Relaxed structures from a DFT study of these cases:
- H2O adsorbed on a full inhibitor layer of acetic acid (bound by AcOH → C2H3O2* + ½ H2; 7.6 per nm²) on bare Ru(0001)
- the reaction C2H3O2* + H2O → AcOH + OH* at a full inhibitor layer of acetic acid (bound by AcOH → C2H3O2* + ½ H2; 7.6 per nm²) on bare Ru(0001)

They can include metastable forms and reference structures, such as a clean host or a free molecule. Learned potentials proposed many of the starting structures, and made any amorphous part.

A slab (C24H38O25Ru100), relaxed in r2SCAN+rVV10 with the first 50 atoms held:
187
Lattice="13.485 0 0 -6.7425 11.6784 0 0 0 27.5" pbc="T T F"
Ru 0 1.557 6
Ru 2.697 1.557 6
Ru 5.394 1.557 6
Ru 8.091 1.557 6
Ru 10.788 1.557 6
Ru -1.349 3.893 6
Ru 1.348 3.893 6
Ru 4.045 3.893 6
Ru 6.742 3.893 6
Ru 9.439 3.893 6
Ru -2.697 6.229 6
Ru 0 6.229 6
Ru 2.697 6.229 6
Ru 5.394 6.229 6
Ru 8.091 6.229 6
Ru -4.046 8.564 6
Ru -1.349 8.564 6
Ru 1.348 8.564 6
Ru 4.045 8.564 6
Ru 6.742 8.564 6
Ru -5.394 10.9 6
Ru -2.697 10.9 6
Ru 0 10.9 6
Ru 2.697 10.9 6
Ru 5.394 10.9 6
Ru 1.348 0.779 8.126
Ru 4.045 0.779 8.126
Ru 6.742 0.779 8.126
Ru 9.439 0.779 8.126
Ru 12.136 0.779 8.126
Ru 0 3.114 8.126
Ru 2.697 3.114 8.126
Ru 5.394 3.114 8.126
Ru 8.091 3.114 8.126
Ru 10.788 3.114 8.126
Ru -1.349 5.45 8.126
Ru 1.348 5.45 8.126
Ru 4.045 5.45 8.126
Ru 6.742 5.45 8.126
Ru 9.439 5.45 8.126
Ru -2.697 7.786 8.126
Ru 0 7.786 8.126
Ru 2.697 7.786 8.126
Ru 5.394 7.786 8.126
Ru 8.091 7.786 8.126
Ru -4.046 10.121 8.126
Ru -1.349 10.121 8.126
Ru 1.348 10.121 8.126
Ru 4.045 10.121 8.126
Ru 6.742 10.121 8.126
Ru 0.003 1.561 10.243
Ru 1.346 3.898 10.249
Ru 4.049 3.888 10.244
Ru 6.749 3.888 10.24
Ru -0.008 6.233 10.247
Ru 2.69 6.226 10.246
Ru 1.349 8.568 10.248
Ru 2.703 1.55 10.252
Ru 5.4 1.557 10.255
Ru 8.096 1.55 10.251
Ru 10.791 1.56 10.259
Ru -1.349 3.893 10.255
Ru 9.445 3.892 10.262
Ru -2.706 6.232 10.253
Ru 5.388 6.227 10.25
Ru 8.096 6.232 10.254
Ru -4.045 8.564 10.261
Ru -1.353 8.569 10.256
Ru 4.053 8.562 10.254
Ru 6.74 8.56 10.266
Ru -5.402 10.893 10.258
Ru -2.696 10.905 10.262
Ru -0.004 10.899 10.257
Ru 2.699 10.901 10.258
Ru 5.398 10.901 10.25
Ru 1.354 0.757 12.275
Ru 4.085 0.81 12.308
Ru 6.777 0.759 12.293
Ru 9.492 0.786 12.311
Ru 12.143 0.775 12.281
Ru 0.029 3.112 12.287
Ru 2.671 3.115 12.273
Ru 5.399 3.11 12.276
Ru 8.105 3.114 12.281
Ru 10.822 3.135 12.306
Ru -1.374 5.446 12.28
Ru 4.013 5.432 12.269
Ru 9.404 5.441 12.316
Ru 1.313 5.485 12.286
Ru 6.722 5.454 12.266
Ru 5.4 7.735 12.306
Ru -2.696 7.801 12.3
Ru 0.01 7.779 12.28
Ru 2.712 7.806 12.279
Ru 8.098 7.807 12.306
Ru -1.368 10.102 12.303
Ru 1.333 10.138 12.294
Ru 4.049 10.089 12.285
Ru 6.729 10.087 12.305
Ru -4.054 10.163 12.304
O 6.945 0.593 14.349
O 1.435 0.654 14.325
O 12.033 0.729 14.32
O 5.333 3.002 14.329
O 8.17 3.238 14.316
O -1.47 5.325 14.336
O 6.553 5.488 14.313
O 0.102 7.652 14.342
O 3.991 9.869 14.347
O 9.788 0.811 14.392
O 4.269 1.028 14.404
O 0.237 3.079 14.372
O 2.471 3.187 14.38
O 11.026 3.315 14.397
O 9.172 5.254 14.398
O 3.808 5.372 14.407
O 1.216 5.714 14.393
O 5.43 7.409 14.427
O 2.845 7.947 14.383
O -2.634 7.971 14.352
O 8.045 8.003 14.373
O 6.756 9.848 14.375
O -1.482 9.901 14.364
O 1.247 10.289 14.37
O -4.096 10.456 14.404
H 3.283 4.554 14.586
H 3.235 6.137 14.604
C 10.929 0.765 14.928
C 4.859 2.004 14.937
C -1.95 4.331 14.942
C 8.604 4.253 14.923
C 5.904 6.357 14.942
C 0.686 6.723 14.944
C -2.068 8.936 14.93
C 3.455 8.909 14.945
C 7.401 8.924 14.944
C 0.709 11.278 14.936
C -4.665 11.442 14.942
C 1.335 3.121 14.96
C 11.03 0.739 16.426
C 5.037 2.044 16.43
C 8.433 4.203 16.416
C -1.905 4.412 16.441
C 5.68 6.07 16.405
C 0.77 6.839 16.44
C -2.072 8.933 16.431
C 3.562 8.924 16.442
C 7.387 8.904 16.448
C 0.636 11.286 16.435
C -4.611 11.615 16.432
C 1.342 3.155 16.46
H 5.319 5.045 16.477
H 2.794 0.772 16.64
H 6.091 2.23 16.634
H 7.379 4.034 16.624
H 11.743 1.501 16.739
H 0.919 7.884 16.704
H 4.609 9.062 16.709
H -0.414 11.287 16.724
H 4.69 11.449 16.724
H 1.14 0.197 16.799
H 7.837 0.52 16.816
H 4.465 2.878 16.843
H 8.985 3.346 16.803
H 1.208 4.19 16.776
H -0.866 4.466 16.757
H -2.401 5.332 16.752
H 1.588 6.239 16.837
H 4.952 6.75 16.837
H -2.71 8.135 16.809
H 6.699 8.134 16.781
H 8.377 8.65 16.824
H -1.053 8.787 16.786
H 3.009 9.779 16.828
H -2.41 9.901 16.796
H 7.05 9.855 16.847
H 10.065 0.902 16.901
H 4.732 1.117 16.907
H 0.52 2.561 16.855
H 2.289 2.801 16.855
H 11.109 3.555 16.91
H 8.772 5.118 16.895
H -0.17 6.507 16.883
H 3.177 8.012 16.886
H 1.12 10.411 16.859
H -4.241 10.731 16.937
H 6.616 6.133 16.956

A slab (C24H38O25Ru100), relaxed in r2SCAN+rVV10 with the first 50 atoms held:
187
Lattice="13.485 0 0 -6.7425 11.6784 0 0 0 27.5" pbc="T T F"
Ru 0 1.557 6
Ru 2.697 1.557 6
Ru 5.394 1.557 6
Ru 8.091 1.557 6
Ru 10.788 1.557 6
Ru -1.349 3.893 6
Ru 1.348 3.893 6
Ru 4.045 3.893 6
Ru 6.742 3.893 6
Ru 9.439 3.893 6
Ru -2.697 6.229 6
Ru 0 6.229 6
Ru 2.697 6.229 6
Ru 5.394 6.229 6
Ru 8.091 6.229 6
Ru -4.046 8.564 6
Ru -1.349 8.564 6
Ru 1.348 8.564 6
Ru 4.045 8.564 6
Ru 6.742 8.564 6
Ru -5.394 10.9 6
Ru -2.697 10.9 6
Ru 0 10.9 6
Ru 2.697 10.9 6
Ru 5.394 10.9 6
Ru 1.348 0.779 8.126
Ru 4.045 0.779 8.126
Ru 6.742 0.779 8.126
Ru 9.439 0.779 8.126
Ru 12.136 0.779 8.126
Ru 0 3.114 8.126
Ru 2.697 3.114 8.126
Ru 5.394 3.114 8.126
Ru 8.091 3.114 8.126
Ru 10.788 3.114 8.126
Ru -1.349 5.45 8.126
Ru 1.348 5.45 8.126
Ru 4.045 5.45 8.126
Ru 6.742 5.45 8.126
Ru 9.439 5.45 8.126
Ru -2.697 7.786 8.126
Ru 0 7.786 8.126
Ru 2.697 7.786 8.126
Ru 5.394 7.786 8.126
Ru 8.091 7.786 8.126
Ru -4.046 10.121 8.126
Ru -1.349 10.121 8.126
Ru 1.348 10.121 8.126
Ru 4.045 10.121 8.126
Ru 6.742 10.121 8.126
Ru 0.003 1.561 10.248
Ru 4.05 3.889 10.248
Ru 2.688 6.224 10.242
Ru 5.389 6.223 10.248
Ru 1.349 8.566 10.25
Ru 4.045 8.569 10.243
Ru 2.701 1.552 10.254
Ru 5.4 1.555 10.258
Ru 8.09 1.557 10.255
Ru 10.793 1.561 10.26
Ru -1.348 3.893 10.257
Ru 1.351 3.896 10.253
Ru 6.747 3.894 10.261
Ru 9.442 3.888 10.266
Ru -2.704 6.23 10.252
Ru -0.004 6.23 10.252
Ru 8.091 6.222 10.254
Ru -4.044 8.558 10.254
Ru -1.35 8.567 10.257
Ru 6.748 8.566 10.25
Ru -5.402 10.895 10.259
Ru -2.696 10.898 10.26
Ru -0.005 10.898 10.258
Ru 2.697 10.904 10.256
Ru 5.399 10.907 10.251
Ru 5.392 7.782 12.234
Ru 1.353 0.75 12.285
Ru 4.074 0.792 12.296
Ru 6.775 0.752 12.297
Ru 9.484 0.795 12.302
Ru 12.142 0.779 12.292
Ru 0.038 3.113 12.294
Ru 2.68 3.119 12.288
Ru 5.395 3.09 12.294
Ru 8.098 3.122 12.301
Ru 10.823 3.14 12.31
Ru -1.37 5.446 12.284
Ru 4.038 5.445 12.272
Ru 9.4 5.441 12.308
Ru 1.335 5.481 12.294
Ru 6.684 5.472 12.306
Ru -2.693 7.796 12.298
Ru 0.024 7.774 12.288
Ru 2.733 7.802 12.277
Ru 8.083 7.785 12.282
Ru -4.064 10.144 12.299
Ru -1.366 10.095 12.307
Ru 1.337 10.134 12.291
Ru 4.045 10.103 12.281
Ru 6.726 10.076 12.305
O 1.399 0.578 14.343
O 12.012 0.753 14.341
O -1.452 5.335 14.337
O 4.109 5.455 14.321
O 0.184 7.642 14.341
O 7.954 7.85 14.333
O 6.958 0.574 14.355
O 9.766 0.845 14.369
O 4.228 0.939 14.365
O 5.339 2.887 14.361
O 0.265 3.1 14.356
O 2.506 3.141 14.354
O 8.131 3.303 14.353
O 11.013 3.341 14.397
O 9.141 5.313 14.372
O 6.342 5.603 14.417
O 1.298 5.699 14.359
O 3.002 7.924 14.351
O -2.625 7.955 14.351
O 6.657 9.683 14.392
O -1.476 9.888 14.372
O 4.02 9.914 14.352
O 1.284 10.281 14.362
O -4.164 10.354 14.385
C 10.899 0.818 14.928
C 4.845 1.879 14.932
C 1.386 3.107 14.93
C -1.933 4.342 14.943
C 8.559 4.34 14.929
C 5.2 5.481 14.944
C 0.799 6.708 14.924
C 7.277 8.721 14.933
C -2.067 8.922 14.934
C 3.555 8.9 14.931
C -4.743 11.327 14.942
C 0.79 11.29 14.93
C 10.926 0.848 16.429
C 5.016 1.787 16.424
C 1.384 3.11 16.431
C -1.86 4.404 16.441
C 8.379 4.382 16.42
C 5.093 5.347 16.439
C 0.928 6.82 16.415
C 7.167 8.552 16.424
C 3.707 8.814 16.424
C -2.085 8.913 16.435
C 0.865 11.338 16.429
C -4.742 11.4 16.442
H 6.434 7.77 16.617
H 2.712 0.488 16.745
H 4.938 0.751 16.744
H 5.99 2.189 16.697
H 7.367 4.066 16.655
H 5.194 4.289 16.677
H -0.818 4.51 16.731
H 3.931 7.789 16.713
H 0.992 7.865 16.706
H 1.011 0.022 16.788
H 7.644 0.692 16.769
H 11.888 1.221 16.774
H 10.11 1.464 16.804
H 0.511 2.583 16.811
H 2.293 2.657 16.816
H 1.354 4.147 16.77
H -2.397 5.291 16.78
H 8.566 5.383 16.804
H 4.109 5.669 16.77
H 1.812 6.286 16.759
H -2.862 8.242 16.798
H 8.123 8.216 16.824
H -1.117 8.563 16.797
H 4.496 9.479 16.761
H -2.246 9.924 16.81
H 1.743 10.797 16.771
H -0.034 10.855 16.822
H 4.046 11.512 16.803
H 4.246 2.374 16.926
H 11.214 3.512 16.903
H 9.064 3.673 16.885
H 0.042 6.396 16.891
H 2.772 9.082 16.916
H 6.839 9.467 16.908
H -4.451 10.452 16.885
H 5.882 5.884 16.96
H 0.782 10.106 18.714
O 1.07 9.226 18.973
H 0.984 9.21 19.929

A slab (C24H36O24Ru100), relaxed in r2SCAN+rVV10 with the first 50 atoms held:
184
Lattice="13.485 0 0 -6.7425 11.6784 0 0 0 27.5" pbc="T T F"
Ru 0 1.557 6
Ru 2.697 1.557 6
Ru 5.394 1.557 6
Ru 8.091 1.557 6
Ru 10.788 1.557 6
Ru -1.349 3.893 6
Ru 1.348 3.893 6
Ru 4.045 3.893 6
Ru 6.742 3.893 6
Ru 9.439 3.893 6
Ru -2.697 6.229 6
Ru 0 6.229 6
Ru 2.697 6.229 6
Ru 5.394 6.229 6
Ru 8.091 6.229 6
Ru -4.046 8.564 6
Ru -1.349 8.564 6
Ru 1.348 8.564 6
Ru 4.045 8.564 6
Ru 6.742 8.564 6
Ru -5.394 10.9 6
Ru -2.697 10.9 6
Ru 0 10.9 6
Ru 2.697 10.9 6
Ru 5.394 10.9 6
Ru 1.348 0.779 8.126
Ru 4.045 0.779 8.126
Ru 6.742 0.779 8.126
Ru 9.439 0.779 8.126
Ru 12.136 0.779 8.126
Ru 0 3.114 8.126
Ru 2.697 3.114 8.126
Ru 5.394 3.114 8.126
Ru 8.091 3.114 8.126
Ru 10.788 3.114 8.126
Ru -1.349 5.45 8.126
Ru 1.348 5.45 8.126
Ru 4.045 5.45 8.126
Ru 6.742 5.45 8.126
Ru 9.439 5.45 8.126
Ru -2.697 7.786 8.126
Ru 0 7.786 8.126
Ru 2.697 7.786 8.126
Ru 5.394 7.786 8.126
Ru 8.091 7.786 8.126
Ru -4.046 10.121 8.126
Ru -1.349 10.121 8.126
Ru 1.348 10.121 8.126
Ru 4.045 10.121 8.126
Ru 6.742 10.121 8.126
Ru 0.004 1.564 10.247
Ru 4.048 3.888 10.241
Ru 6.75 3.885 10.241
Ru 2.69 6.229 10.244
Ru 5.393 6.228 10.24
Ru 4.048 8.566 10.249
Ru 2.703 1.554 10.258
Ru 5.397 1.557 10.257
Ru 8.094 1.552 10.253
Ru 10.792 1.56 10.259
Ru -1.347 3.893 10.258
Ru 1.348 3.897 10.253
Ru 9.445 3.889 10.263
Ru -2.703 6.231 10.253
Ru -0.002 6.232 10.253
Ru 8.096 6.228 10.251
Ru -4.045 8.562 10.259
Ru -1.352 8.567 10.259
Ru 1.347 8.566 10.251
Ru 6.74 8.564 10.261
Ru -5.402 10.894 10.261
Ru -2.697 10.902 10.264
Ru -0.007 10.899 10.257
Ru 2.697 10.902 10.257
Ru 5.401 10.903 10.252
Ru 4.028 5.44 12.24
Ru 1.354 0.756 12.282
Ru 4.077 0.804 12.312
Ru 6.772 0.76 12.294
Ru 9.489 0.788 12.312
Ru 12.144 0.779 12.284
Ru 0.039 3.116 12.296
Ru 2.682 3.135 12.29
Ru 5.391 3.108 12.278
Ru 8.102 3.115 12.288
Ru 10.824 3.137 12.306
Ru -1.369 5.446 12.285
Ru 6.709 5.447 12.263
Ru 9.401 5.44 12.311
Ru 1.345 5.485 12.296
Ru 5.384 7.737 12.279
Ru -2.698 7.796 12.299
Ru 0.013 7.772 12.29
Ru 2.711 7.81 12.288
Ru 8.086 7.793 12.294
Ru -1.371 10.098 12.306
Ru 1.327 10.143 12.292
Ru 4.048 10.096 12.281
Ru 6.728 10.079 12.317
Ru -4.062 10.154 12.304
O 1.416 0.623 14.33
O 6.922 0.602 14.35
O 12.029 0.744 14.32
O 5.306 2.975 14.326
O 8.148 3.258 14.332
O -1.461 5.325 14.343
O 6.357 5.414 14.32
O 0.118 7.61 14.344
O 7.978 7.896 14.347
O 3.995 9.909 14.329
O 9.783 0.825 14.392
O 4.23 1.007 14.401
O 0.273 3.112 14.363
O 2.513 3.22 14.366
O 11.01 3.328 14.39
O 9.122 5.285 14.384
O 1.325 5.72 14.375
O 5.248 7.343 14.356
O -2.647 7.958 14.35
O 2.781 8.03 14.37
O 6.724 9.763 14.409
O -1.493 9.887 14.367
O 1.228 10.303 14.362
O -4.138 10.407 14.396
C 10.925 0.786 14.928
C 4.81 1.991 14.936
C 1.39 3.149 14.94
C -1.966 4.34 14.943
C 8.547 4.296 14.923
C 5.57 6.231 14.861
C 0.755 6.7 14.933
C 7.322 8.79 14.946
C -2.09 8.927 14.931
C 3.4 8.975 14.927
C 0.681 11.283 14.934
C -4.727 11.379 14.942
H 3.999 5.256 15.828
C 4.893 5.814 16.136
C 11.032 0.79 16.425
C 4.961 2.036 16.431
C 1.382 3.143 16.442
C 8.303 4.326 16.406
C -1.959 4.414 16.443
C 0.814 6.785 16.431
C 7.257 8.634 16.444
C -2.119 8.929 16.432
C 3.484 9.018 16.425
C 0.596 11.271 16.431
C -4.762 11.472 16.439
H 7.234 4.189 16.558
H 2.571 0.656 16.742
H 11.722 1.581 16.718
H 6.024 2.135 16.654
H 5.521 5.148 16.721
H -2.343 5.388 16.747
H 4.579 6.671 16.724
H 6.715 7.717 16.676
H 0.847 7.83 16.731
H 4.538 9.018 16.705
H -0.45 11.352 16.717
H 4.723 11.519 16.741
H 7.867 0.459 16.831
H 0.59 2.492 16.807
H 2.343 2.824 16.834
H 4.458 2.923 16.817
H 1.192 4.158 16.789
H -0.933 4.323 16.793
H 8.634 5.263 16.847
H -0.088 6.338 16.85
H 1.689 6.26 16.812
H -2.864 8.224 16.796
H 8.267 8.515 16.835
H -1.136 8.635 16.801
H -2.325 9.934 16.796
H 3.05 9.951 16.781
H 1.011 10.353 16.839
H -5.791 11.648 16.752
H 10.065 0.937 16.901
H 4.568 1.143 16.909
H 8.807 3.481 16.876
H 10.932 3.622 16.884
H 2.978 8.178 16.886
H 6.766 9.48 16.916
H -4.368 10.58 16.912

A slab (C22H34O23Ru100), relaxed in r2SCAN+rVV10 with the first 50 atoms held:
179
Lattice="13.485 0 0 -6.7425 11.6784 0 0 0 27.5" pbc="T T F"
Ru 0 1.557 6
Ru 2.697 1.557 6
Ru 5.394 1.557 6
Ru 8.091 1.557 6
Ru 10.788 1.557 6
Ru -1.349 3.893 6
Ru 1.348 3.893 6
Ru 4.045 3.893 6
Ru 6.742 3.893 6
Ru 9.439 3.893 6
Ru -2.697 6.229 6
Ru 0 6.229 6
Ru 2.697 6.229 6
Ru 5.394 6.229 6
Ru 8.091 6.229 6
Ru -4.046 8.564 6
Ru -1.349 8.564 6
Ru 1.348 8.564 6
Ru 4.045 8.564 6
Ru 6.742 8.564 6
Ru -5.394 10.9 6
Ru -2.697 10.9 6
Ru 0 10.9 6
Ru 2.697 10.9 6
Ru 5.394 10.9 6
Ru 1.348 0.779 8.126
Ru 4.045 0.779 8.126
Ru 6.742 0.779 8.126
Ru 9.439 0.779 8.126
Ru 12.136 0.779 8.126
Ru 0 3.114 8.126
Ru 2.697 3.114 8.126
Ru 5.394 3.114 8.126
Ru 8.091 3.114 8.126
Ru 10.788 3.114 8.126
Ru -1.349 5.45 8.126
Ru 1.348 5.45 8.126
Ru 4.045 5.45 8.126
Ru 6.742 5.45 8.126
Ru 9.439 5.45 8.126
Ru -2.697 7.786 8.126
Ru 0 7.786 8.126
Ru 2.697 7.786 8.126
Ru 5.394 7.786 8.126
Ru 8.091 7.786 8.126
Ru -4.046 10.121 8.126
Ru -1.349 10.121 8.126
Ru 1.348 10.121 8.126
Ru 4.045 10.121 8.126
Ru 6.742 10.121 8.126
Ru 0 1.563 10.238
Ru 1.351 3.89 10.247
Ru 4.05 3.889 10.232
Ru 6.755 3.89 10.243
Ru 2.692 6.226 10.241
Ru 5.389 6.231 10.244
Ru 2.698 1.559 10.254
Ru 5.397 1.55 10.251
Ru 8.097 1.551 10.252
Ru 10.79 1.557 10.257
Ru -1.348 3.901 10.253
Ru 9.447 3.89 10.262
Ru -2.707 6.235 10.254
Ru -0.01 6.237 10.251
Ru 8.096 6.23 10.253
Ru -4.049 8.571 10.263
Ru -1.355 8.571 10.259
Ru 1.345 8.563 10.252
Ru 4.049 8.562 10.254
Ru 6.738 8.565 10.266
Ru -5.404 10.903 10.266
Ru -2.701 10.901 10.266
Ru -0.005 10.897 10.257
Ru 2.699 10.9 10.26
Ru 5.4 10.901 10.254
Ru 1.351 0.809 12.279
Ru 4.074 0.81 12.305
Ru 6.777 0.753 12.29
Ru 9.494 0.784 12.313
Ru 12.146 0.775 12.28
Ru 0.022 3.113 12.259
Ru 5.434 3.08 12.267
Ru 8.115 3.115 12.29
Ru 10.843 3.131 12.298
Ru 2.714 3.177 12.31
Ru -1.376 5.448 12.287
Ru 3.996 5.393 12.271
Ru 6.711 5.446 12.276
Ru 9.405 5.438 12.312
Ru 1.303 5.474 12.287
Ru 5.384 7.727 12.294
Ru -2.707 7.807 12.3
Ru 0.008 7.778 12.293
Ru 2.709 7.796 12.286
Ru 8.088 7.8 12.295
Ru -1.375 10.105 12.309
Ru 1.33 10.132 12.296
Ru 4.044 10.084 12.289
Ru 6.727 10.086 12.321
Ru -4.074 10.182 12.324
O 3.333 4.386 13.984
O 6.932 0.586 14.344
O 12.044 0.709 14.321
O 1.415 0.8 14.316
O 8.214 3.245 14.339
H 4.138 3.975 14.347
O 6.408 5.421 14.343
O 0.102 7.63 14.346
O 8.018 7.939 14.342
O 3.982 9.857 14.342
O 9.799 0.802 14.393
O 4.221 1.006 14.402
O 5.435 2.887 14.367
O 11.153 3.256 14.385
O -1.462 5.314 14.359
O 9.194 5.269 14.381
O 1.168 5.658 14.359
O 5.323 7.366 14.384
O -2.661 7.981 14.352
O 2.792 7.959 14.357
O 6.744 9.793 14.41
O -1.513 9.912 14.37
O 1.234 10.285 14.372
O -4.186 10.547 14.441
C 10.939 0.739 14.93
C 8.642 4.273 14.929
C 5.674 6.274 14.906
C 0.665 6.66 14.927
C 7.38 8.844 14.946
C -2.093 8.941 14.934
C 3.413 8.897 14.927
C 0.696 11.273 14.936
C 4.855 1.929 14.966
C -1.848 4.276 14.951
C -4.746 11.555 14.953
H 4.028 5.781 16.094
C 5.101 5.929 16.253
C 1.934 0.045 16.444
C 11.036 0.681 16.426
C -1.677 4.238 16.443
C 8.487 4.285 16.423
C 0.717 6.718 16.426
C 7.419 8.746 16.447
C -2.091 8.93 16.435
C 3.516 8.885 16.424
C 0.622 11.294 16.434
C 4.876 1.991 16.466
H 7.424 4.212 16.648
H 5.535 5.01 16.635
H 2.184 1.077 16.687
H -0.617 4.087 16.66
H 1.003 7.721 16.736
H 7.211 7.719 16.746
H 4.565 8.999 16.694
H -0.428 11.318 16.722
H 4.573 11.343 16.703
H 7.838 0.525 16.804
H 11.834 1.342 16.759
H 5.877 2.263 16.799
H 4.184 2.774 16.789
H 8.972 3.404 16.846
H 1.418 5.981 16.815
H -0.277 6.517 16.823
H 3.124 7.964 16.842
H -2.703 8.113 16.811
H -1.065 8.814 16.783
H -5.053 8.975 16.776
H 2.974 9.737 16.831
H -2.46 9.887 16.805
H -5.841 11.556 16.755
H 10.092 0.943 16.901
H 4.569 1.046 16.905
H 11.235 3.429 16.884
H -1.982 5.191 16.872
H 8.899 5.194 16.855
H 6.72 9.434 16.916
H 1.09 10.415 16.867
H 5.228 6.74 16.967
H -4.153 11.039 16.974

A slab (C24H36O24Ru100), relaxed in r2SCAN+rVV10 with the first 50 atoms held:
184
Lattice="13.485 0 0 -6.7425 11.6784 0 0 0 27.5" pbc="T T F"
Ru 0 1.557 6
Ru 2.697 1.557 6
Ru 5.394 1.557 6
Ru 8.091 1.557 6
Ru 10.788 1.557 6
Ru -1.349 3.893 6
Ru 1.348 3.893 6
Ru 4.045 3.893 6
Ru 6.742 3.893 6
Ru 9.439 3.893 6
Ru -2.697 6.229 6
Ru 0 6.229 6
Ru 2.697 6.229 6
Ru 5.394 6.229 6
Ru 8.091 6.229 6
Ru -4.046 8.564 6
Ru -1.349 8.564 6
Ru 1.348 8.564 6
Ru 4.045 8.564 6
Ru 6.742 8.564 6
Ru -5.394 10.9 6
Ru -2.697 10.9 6
Ru 0 10.9 6
Ru 2.697 10.9 6
Ru 5.394 10.9 6
Ru 1.348 0.779 8.126
Ru 4.045 0.779 8.126
Ru 6.742 0.779 8.126
Ru 9.439 0.779 8.126
Ru 12.136 0.779 8.126
Ru 0 3.114 8.126
Ru 2.697 3.114 8.126
Ru 5.394 3.114 8.126
Ru 8.091 3.114 8.126
Ru 10.788 3.114 8.126
Ru -1.349 5.45 8.126
Ru 1.348 5.45 8.126
Ru 4.045 5.45 8.126
Ru 6.742 5.45 8.126
Ru 9.439 5.45 8.126
Ru -2.697 7.786 8.126
Ru 0 7.786 8.126
Ru 2.697 7.786 8.126
Ru 5.394 7.786 8.126
Ru 8.091 7.786 8.126
Ru -4.046 10.121 8.126
Ru -1.349 10.121 8.126
Ru 1.348 10.121 8.126
Ru 4.045 10.121 8.126
Ru 6.742 10.121 8.126
Ru 0.004 1.564 10.247
Ru 4.048 3.888 10.241
Ru 6.75 3.885 10.241
Ru 2.69 6.229 10.244
Ru 5.393 6.229 10.24
Ru 4.047 8.566 10.249
Ru 2.703 1.554 10.258
Ru 5.397 1.557 10.257
Ru 8.094 1.553 10.254
Ru 10.791 1.559 10.259
Ru -1.346 3.893 10.258
Ru 1.348 3.897 10.253
Ru 9.445 3.889 10.263
Ru -2.703 6.231 10.253
Ru -0.002 6.231 10.253
Ru 8.096 6.228 10.251
Ru -4.044 8.562 10.259
Ru -1.353 8.567 10.259
Ru 1.347 8.566 10.25
Ru 6.74 8.564 10.261
Ru -5.402 10.894 10.261
Ru -2.698 10.902 10.263
Ru -0.007 10.9 10.257
Ru 2.697 10.902 10.257
Ru 5.4 10.903 10.253
Ru 4.027 5.44 12.239
Ru 1.354 0.756 12.282
Ru 4.077 0.804 12.312
Ru 6.772 0.76 12.295
Ru 9.489 0.788 12.313
Ru 12.144 0.778 12.284
Ru 0.039 3.116 12.297
Ru 2.682 3.135 12.29
Ru 5.391 3.108 12.278
Ru 8.102 3.116 12.29
Ru 10.823 3.137 12.305
Ru -1.37 5.445 12.287
Ru 6.708 5.447 12.264
Ru 9.401 5.441 12.311
Ru 1.344 5.485 12.296
Ru 5.384 7.738 12.279
Ru -2.698 7.797 12.301
Ru 0.013 7.772 12.29
Ru 2.71 7.809 12.287
Ru 8.087 7.793 12.294
Ru -1.371 10.098 12.305
Ru 1.328 10.142 12.291
Ru 4.047 10.096 12.282
Ru 6.728 10.08 12.317
Ru -4.061 10.154 12.304
O 1.418 0.624 14.33
O 12.029 0.742 14.32
O 5.307 2.975 14.326
O 8.148 3.261 14.335
O -1.463 5.322 14.346
O 6.349 5.415 14.32
O 0.116 7.611 14.344
O 7.982 7.899 14.346
O 3.993 9.904 14.332
O 6.923 0.599 14.353
O 9.783 0.826 14.392
O 4.231 1.007 14.401
O 0.274 3.112 14.364
O 2.515 3.22 14.365
O 11.009 3.325 14.386
O 9.123 5.288 14.383
O 1.322 5.719 14.377
O 5.256 7.352 14.356
O -2.646 7.965 14.353
O 2.782 8.023 14.367
O 6.728 9.766 14.408
O -1.488 9.891 14.364
O 1.23 10.3 14.358
O -4.134 10.409 14.395
C 10.926 0.793 14.928
C 4.811 1.991 14.936
C 1.392 3.15 14.94
C -1.967 4.335 14.943
C 8.547 4.301 14.924
C 5.566 6.237 14.859
C 0.749 6.698 14.934
C 7.326 8.793 14.946
C -2.086 8.934 14.932
C 3.399 8.968 14.927
C 0.681 11.277 14.933
C -4.722 11.381 14.941
H 3.929 5.369 15.822
C 4.879 5.825 16.131
C 11.03 0.81 16.426
C 4.961 2.037 16.43
C 1.387 3.147 16.441
C 8.3 4.338 16.406
C -1.961 4.399 16.443
C 0.8 6.779 16.432
C 7.264 8.64 16.443
C -2.109 8.94 16.432
C 3.476 9.007 16.425
C 0.604 11.256 16.431
C -4.754 11.475 16.438
H 7.227 4.238 16.556
H 2.546 0.68 16.74
H 11.787 1.54 16.711
H 6.023 2.135 16.654
H 5.455 5.078 16.67
H 6.741 7.712 16.678
H 0.846 7.823 16.735
H 4.527 9.034 16.713
H -0.425 11.432 16.734
H 7.961 0.385 16.833
H 0.613 2.476 16.81
H 2.357 2.855 16.833
H 4.457 2.924 16.814
H 1.17 4.157 16.787
H -0.936 4.292 16.793
H 8.659 5.265 16.848
H -2.332 5.376 16.755
H 1.663 6.24 16.82
H -0.113 6.346 16.843
H 4.656 6.679 16.764
H -2.874 8.26 16.801
H 8.276 8.542 16.835
H -1.135 8.613 16.796
H 3.014 9.926 16.781
H -2.28 9.951 16.796
H 0.938 10.3 16.823
H 4.632 11.508 16.758
H -5.789 11.612 16.754
H 10.078 1.048 16.895
H 4.563 1.145 16.909
H 8.774 3.477 16.879
H 10.921 3.61 16.878
H 2.988 8.151 16.879
H 6.757 9.478 16.914
H -4.328 10.596 16.909
